Relaxed structures from a DFT study of these cases:
- (cyclopentadienyl)tris(dimethylamido)hafnium adsorbed on a full inhibitor layer of methanesulfonic acid (bound by MeSO3H + NH2* → CH3SO3* + NH3; 3.4 per nm²) on amorphous Si3N4 with 4.3 NH2 and 4.3 NH per nm²
- the reaction N-H* + HfCp(NMe2)3 → N-Hf(C5H5)(NMe2)2* + HNMe2 (HfCp(NMe2)3 = (cyclopentadienyl)tris(dimethylamido)hafnium) at a full inhibitor layer of methanesulfonic acid (bound by MeSO3H + NH2* → CH3SO3* + NH3; 3.4 per nm²) on amorphous Si3N4 with 4.3 NH2 and 4.3 NH per nm²
- the reaction [CH3O3S]* + HfCp(NMe2)3 → NMe2* + [CH3O3S]Hf(C5H5)(NMe2)2 (HfCp(NMe2)3 = (cyclopentadienyl)tris(dimethylamido)hafnium) at a full inhibitor layer of methanesulfonic acid (bound by MeSO3H + NH2* → CH3SO3* + NH3; 3.4 per nm²) on amorphous Si3N4 with 4.3 NH2 and 4.3 NH per nm²
- (cyclopentadienyl)tris(dimethylamido)hafnium adsorbed on a full inhibitor layer of methanesulfonic acid (bound by MeSO3H + NH2* → CH3SO3* + NH3; 3.4 per nm²), less one molecule per cell, on amorphous Si3N4 with 4.3 NH2 and 4.3 NH per nm²
- the reaction [CH3O3S]* + HfCp(NMe2)3 → NMe2* + [CH3O3S]Hf(C5H5)(NMe2)2 (HfCp(NMe2)3 = (cyclopentadienyl)tris(dimethylamido)hafnium) at a full inhibitor layer of methanesulfonic acid (bound by MeSO3H + NH2* → CH3SO3* + NH3; 3.4 per nm²), less one molecule per cell, on amorphous Si3N4 with 4.3 NH2 and 4.3 NH per nm²
- the reaction N-H* + HfCp(NMe2)3 → N-Hf(C5H5)(NMe2)2* + HNMe2 (HfCp(NMe2)3 = (cyclopentadienyl)tris(dimethylamido)hafnium) at a full inhibitor layer of methanesulfonic acid (bound by MeSO3H + NH2* → CH3SO3* + NH3; 3.4 per nm²), less one molecule per cell, on amorphous Si3N4 with 4.3 NH2 and 4.3 NH per nm²

They can include metastable forms and reference structures, such as a clean host or a free molecule. Learned potentials proposed many of the starting structures, and made any amorphous part.

A slab (C3H31N43O9S3Si31), relaxed in r2SCAN+rVV10 with the first 39 atoms held:
120
Lattice="10.7284 0 0 0.5929 10.8538 0 0 0 25" pbc="T T F"
H 2.188 4.547 6
H 5.754 2.33 6.18
H 10.494 4.261 6.169
H 3.997 7.335 6.398
H 6.981 8.052 6.418
H 3.483 2.948 6.589
H 6.258 10.457 6.727
H 5.228 4.859 6.786
Si 1.007 4.577 6.898
H 1.956 8.568 7.009
H 10.335 1.802 7.179
N 3.734 6.919 7.282
Si 5.192 1.868 7.478
N 3.711 2.662 7.536
N 8.811 6.255 7.483
H 2.967 10.382 7.474
N 5.474 0.144 7.553
H 8.732 0.884 7.606
H 11.187 8.916 7.608
N 0.959 6.191 7.706
Si 7.428 7.49 7.714
N 8.138 0.096 7.828
Si 4.791 5.75 7.882
Si 2.231 7.385 7.867
N 10.335 8.554 8.019
N 1.193 3.546 8.275
Si 10.277 6.88 8.401
N 3.258 10.443 8.433
Si 10.619 2.415 8.501
N 6.178 6.616 8.522
Si 6.697 0.455 8.707
N 6.376 2.136 8.839
Si 2.889 3.427 8.774
Si 9.291 9.658 8.783
Si 8.696 4.95 8.914
N 7.897 8.588 8.904
N 9.094 3.269 8.985
N 3.942 4.813 9.137
N 2.371 7.853 9.543
Si 2.261 0.796 9.614
N 0.541 1.143 9.561
Si 3.481 9.263 9.641
Si 7.497 3.028 9.847
N 9.804 5.954 9.787
N 7.275 4.741 9.895
N 3.081 2.261 9.994
N 4.978 8.646 10.042
Si 6.638 8.917 10.036
Si 6.417 6.196 10.212
N 7.098 10.53 10.34
N 9.639 10.534 10.313
Si 3.931 5.092 10.826
N 3.415 10.566 10.813
Si 10.521 0.273 10.894
Si 1.962 7.073 11.102
N 7.047 7.582 11.079
N 5.007 6.292 11.232
N 2.304 5.345 11.285
N 7.791 2.461 11.47
Si 10.041 5.752 11.453
Si 8.417 10.351 11.507
Si 3.68 2.444 11.608
N 4.663 3.787 11.593
Si 4.688 7.938 11.646
N 0.957 9.693 11.61
N 11.104 7.066 11.73
N 10.538 4.119 11.833
N 3.02 8.002 12.139
N 4.74 1.253 12.232
N 10.491 1.366 12.269
Si 9.424 2.779 12.307
Si 1.457 4.237 12.331
Si 4.369 10.701 12.267
Si 10.637 8.576 12.418
N 8.955 8.865 12.357
H 4.984 4.072 12.514
N 8.748 6.033 12.539
Si 7.941 7.503 12.492
Si 6.45 1.785 12.568
N 2.238 2.707 12.569
N 5.258 9.265 12.641
Si 2.124 9.359 12.848
N 7.385 0.391 12.9
Si 1.287 1.395 13.188
H 8.518 5.278 13.187
N 2.919 10.837 13.32
H 5.402 9.096 13.631
H 7.802 10.654 13.702
N 6.19 2.799 13.909
N 8.999 3.288 13.88
O 1.37 4.918 13.895
O 7.041 7.603 13.911
N 0.851 8.776 13.869
H 6.661 3.67 14.108
O 3.786 5.373 14.051
H 5.288 2.767 14.358
H 8.323 2.793 14.442
H 9.753 3.61 14.474
H 1.037 8.032 14.536
O 0.843 1.92 14.698
S 2.566 5.398 14.813
H 9.051 0.783 15.107
O 6.988 5.453 15.089
H 9.484 6.663 15.099
S 7.142 6.862 15.305
H 10.843 10.317 15.302
O 2.145 6.623 15.426
H 2.885 3.205 15.591
C 9.784 0.332 15.774
C 8.814 7.168 15.794
H 8.991 8.242 15.807
S 0.299 1.521 16.127
C 2.653 4.161 16.055
O 6.251 7.554 16.176
O 10.413 2.717 16.629
H 1.703 4.111 16.582
H 9.334 0.073 16.733
H 3.455 4.475 16.724
H 8.925 6.749 16.793
O 1.363 0.914 16.857

A slab (C14H54HfN46O9S3Si31), relaxed in r2SCAN+rVV10 with the first 39 atoms held:
158
Lattice="10.7284 0 0 0.5929 10.8538 0 0 0 30" pbc="T T F"
H 2.188 4.547 6
H 5.754 2.33 6.18
H 10.494 4.261 6.169
H 3.997 7.335 6.398
H 6.981 8.052 6.418
H 3.483 2.948 6.589
H 6.258 10.457 6.727
H 5.228 4.859 6.786
Si 1.007 4.577 6.898
H 1.956 8.568 7.009
H 10.335 1.802 7.178
N 3.734 6.919 7.282
Si 5.192 1.868 7.478
N 3.711 2.662 7.536
N 8.811 6.255 7.483
H 2.967 10.382 7.474
N 5.474 0.144 7.553
H 8.732 0.884 7.606
H 11.187 8.916 7.608
N 0.959 6.191 7.706
Si 7.428 7.49 7.714
N 8.138 0.096 7.828
Si 4.791 5.75 7.882
Si 2.231 7.385 7.867
N 10.335 8.554 8.019
N 1.193 3.546 8.275
Si 10.277 6.88 8.401
N 3.258 10.443 8.433
Si 10.619 2.415 8.501
N 6.178 6.616 8.522
Si 6.697 0.455 8.707
N 6.376 2.136 8.839
Si 2.889 3.427 8.774
Si 9.291 9.658 8.783
Si 8.696 4.95 8.914
N 7.897 8.588 8.904
N 9.094 3.269 8.985
N 3.942 4.813 9.137
N 2.371 7.853 9.543
Si 2.268 0.8 9.614
N 0.547 1.151 9.562
Si 3.482 9.263 9.637
Si 7.497 3.029 9.843
N 9.808 5.958 9.788
N 7.268 4.737 9.88
N 3.089 2.267 9.997
N 4.98 8.647 10.039
Si 6.639 8.914 10.036
Si 6.416 6.193 10.212
N 7.096 10.528 10.339
N 9.638 10.549 10.306
Si 3.921 5.095 10.826
N 3.434 10.568 10.8
Si 10.525 0.28 10.892
Si 1.957 7.082 11.117
N 7.046 7.577 11.079
N 4.996 6.298 11.216
N 2.303 5.349 11.32
N 7.789 2.471 11.472
Si 10.037 5.756 11.451
Si 8.42 10.35 11.497
Si 3.675 2.442 11.62
N 4.643 3.801 11.623
Si 4.682 7.941 11.638
N 0.973 9.683 11.558
N 10.534 4.126 11.848
N 11.105 7.064 11.773
N 3.021 8.007 12.144
N 4.755 1.254 12.223
Si 4.389 10.694 12.25
N 10.485 1.366 12.272
Si 9.422 2.775 12.304
Si 1.453 4.216 12.345
N 8.954 8.864 12.333
Si 10.637 8.604 12.417
H 5.022 4.101 12.515
N 8.676 5.983 12.467
Si 7.954 7.496 12.482
Si 6.458 1.77 12.558
N 2.231 2.686 12.566
N 5.28 9.254 12.639
Si 2.132 9.39 12.825
N 7.396 0.385 12.896
Si 1.275 1.388 13.233
H 8.706 5.374 13.281
N 2.963 10.83 13.296
H 5.318 9.093 13.643
H 7.799 10.635 13.684
N 6.228 2.768 13.929
N 9.021 3.258 13.917
N 0.824 8.928 13.851
H 6.674 3.67 14.011
O 1.51 4.721 13.971
O 7.22 7.649 14.001
O 5.71 5.721 14.199
H 5.298 2.801 14.319
H 8.378 2.662 14.425
H 9.881 3.32 14.46
H 0.936 8.283 14.615
H 9.727 0.754 14.756
O 10.545 6.276 14.83
N 0.85 1.741 14.87
S 1.157 5.782 15.037
S 6.348 6.763 14.957
O 2.231 6.728 15.115
H 2.745 2.51 15.368
H 8.217 5.409 15.436
C 10.508 0.96 15.487
O 5.541 7.685 15.702
C 2.011 1.802 15.758
H 9.385 9.072 15.781
H 2.496 0.823 15.866
H 0.734 10.852 15.866
C 7.542 6.03 16.025
H 8.568 10.655 15.96
H 7.616 9.158 16.141
H 10.08 1.508 16.336
C 8.593 9.618 16.294
H 0.426 4.035 16.428
C 1.146 4.847 16.518
H 8.095 6.805 16.553
H 2.147 4.466 16.699
H 6.977 5.422 16.732
H 2.402 9.518 16.738
H 1.701 2.133 16.754
H 2.995 7.923 17.247
H 1.268 8.234 17.162
H 0.857 5.557 17.301
C 2.235 8.689 17.439
S 8.891 9.663 18.028
O 10.224 10.302 18.234
O 9.124 8.255 18.49
H 3.634 10.673 18.541
O 7.785 10.329 18.647
N 2.229 9.132 18.824
H 4.328 9.126 19.028
H 10.345 4.745 19.118
H 2.008 4.981 19.23
C 3.464 9.789 19.172
N 0.632 6.584 19.375
H 2.736 6.593 19.406
H 9.306 6.129 19.489
Hf 11.14 8.65 19.514
C 10.275 5.678 19.7
C 1.899 5.964 19.715
H 3.452 10.113 20.212
H 10.29 5.377 20.762
H 1.995 5.781 20.8
H 8.917 0.094 20.948
H 0.855 0.325 21.107
C 10.198 10.18 21.27
C 0.873 10.297 21.346
H 8.848 8.444 21.622
C 9.848 8.853 21.62
C 1.395 9.041 21.75
C 11.038 8.153 21.93
H 2.437 8.797 21.889
H 11.108 7.117 22.226

A slab (C4H34N44O6S2Si31), relaxed in r2SCAN+rVV10 with the first 39 atoms held:
121
Lattice="10.7284 0 0 0.5929 10.8538 0 0 0 30" pbc="T T F"
H 2.188 4.547 6
H 5.754 2.33 6.18
H 10.494 4.261 6.169
H 3.997 7.335 6.398
H 6.981 8.052 6.417
H 3.483 2.948 6.589
H 6.258 10.457 6.727
H 5.228 4.859 6.786
Si 1.007 4.577 6.898
H 1.956 8.568 7.009
H 10.335 1.802 7.178
N 3.734 6.919 7.282
Si 5.192 1.868 7.478
N 3.711 2.662 7.536
N 8.811 6.255 7.483
H 2.967 10.382 7.474
N 5.474 0.144 7.553
H 8.732 0.884 7.606
H 11.187 8.916 7.608
N 0.959 6.191 7.706
Si 7.428 7.49 7.714
N 8.138 0.096 7.828
Si 4.791 5.75 7.882
Si 2.231 7.385 7.867
N 10.335 8.554 8.019
N 1.193 3.546 8.275
Si 10.277 6.88 8.401
N 3.258 10.443 8.433
Si 10.619 2.415 8.501
N 6.178 6.616 8.522
Si 6.697 0.455 8.707
N 6.376 2.136 8.839
Si 2.889 3.427 8.774
Si 9.291 9.658 8.783
Si 8.696 4.95 8.914
N 7.897 8.588 8.904
N 9.094 3.269 8.985
N 3.942 4.813 9.137
N 2.371 7.853 9.543
Si 2.261 0.798 9.617
N 0.539 1.142 9.556
Si 3.487 9.261 9.635
Si 7.497 3.029 9.842
N 9.803 5.956 9.788
N 7.274 4.739 9.891
N 3.056 2.277 10.021
N 4.982 8.633 10.032
Si 6.64 8.914 10.037
Si 6.417 6.194 10.208
N 7.094 10.53 10.341
N 9.637 10.536 10.314
Si 3.924 5.091 10.828
N 3.439 10.565 10.796
Si 10.519 0.283 10.895
Si 1.961 7.077 11.103
N 7.059 7.573 11.069
N 5.011 6.285 11.232
N 2.3 5.343 11.294
N 7.789 2.473 11.465
Si 10.049 5.764 11.454
Si 8.415 10.357 11.508
Si 3.648 2.443 11.649
N 4.629 3.79 11.623
Si 4.687 7.932 11.638
N 0.968 9.703 11.596
N 11.104 7.082 11.732
N 10.545 4.129 11.832
N 3.024 8 12.136
N 4.744 1.261 12.242
Si 4.391 10.692 12.247
N 10.482 1.379 12.263
Si 9.428 2.788 12.288
Si 1.456 4.231 12.346
Si 10.64 8.6 12.418
N 8.951 8.873 12.364
H 4.973 4.09 12.53
N 8.759 6.04 12.547
Si 7.946 7.504 12.483
Si 6.451 1.797 12.563
N 5.287 9.256 12.614
N 2.22 2.698 12.655
Si 2.137 9.368 12.838
N 7.388 0.406 12.898
H 8.539 5.286 13.2
Si 1.247 1.349 13.271
N 2.969 10.816 13.289
H 5.416 9.093 13.607
H 7.832 10.683 13.714
N 6.207 2.817 13.909
N 9.011 3.327 13.864
O 1.364 4.974 13.897
O 7.016 7.579 13.893
N 0.848 8.827 13.863
H 6.704 3.675 14.104
O 3.76 5.54 14.07
H 5.296 2.819 14.339
H 8.389 2.777 14.439
H 9.817 3.599 14.415
H 9.472 0.873 14.553
H 1.008 8.113 14.564
S 2.528 5.512 14.807
N 0.741 1.462 14.915
H 9.516 6.845 15.114
O 7.094 5.498 15.191
S 7.166 6.926 15.316
C 10.187 0.924 15.369
O 2.049 6.706 15.441
H 2.761 1.414 15.551
H 3.02 3.369 15.582
H 8.939 8.443 15.696
C 8.818 7.364 15.772
H 10.912 10.758 15.751
C 1.766 1.149 15.908
C 2.663 4.28 16.048
H 1.787 0.074 16.126
H 9.773 1.543 16.175
O 6.24 7.608 16.163
H 1.691 4.122 16.51
H 1.572 1.684 16.844
H 3.385 4.659 16.769
H 8.955 7.035 16.801
